Relaxed structures: Fm-3m RbCl(100) on Fm-3m MgO(100)

2 cells of RbCl(100) on 5 of MgO(100), with [010] along [01-3]; the film is strained by +1.0% and +1.0% in the plane and +0.0% along its normal. The learned potential PET-MAD placed the film on the substrate, for up to three pairs of terminations. DFT then relaxed up to 6 Å on each side of the interface, with the rest of the substrate held and the rest of the film rigid, and the same atoms of each slab alone.

The strained slab of Fm-3m RbCl(100) alone (12 Cl and 12 Rb atoms), relaxed in r2SCAN+rVV10:
24
Lattice="2.9591 5.9181 0 -5.9181 2.9591 0 0 0 30.24" pbc="T T F"
Cl -3.699 5.21 6.939
Cl 0.74 6.692 6.935
Rb -0.739 3.728 6.951
Rb -2.217 8.173 6.951
Cl -0.746 3.715 10.188
Rb -3.693 5.213 10.198
Rb 0.732 6.681 10.192
Cl -2.226 8.171 10.189
Rb -0.746 3.749 13.482
Cl -3.705 5.229 13.482
Cl 0.734 6.708 13.482
Rb -2.225 8.188 13.482
Cl -0.746 3.749 16.76
Rb -3.705 5.229 16.76
Rb 0.734 6.708 16.76
Cl -2.225 8.188 16.76
Rb -0.734 3.757 20.042
Cl -3.71 5.227 20.047
Cl 0.729 6.707 20.047
Rb -2.214 8.195 20.042
Cl -0.747 3.745 23.305
Rb -3.705 5.227 23.302
Rb 0.734 6.707 23.302
Cl -2.226 8.184 23.305
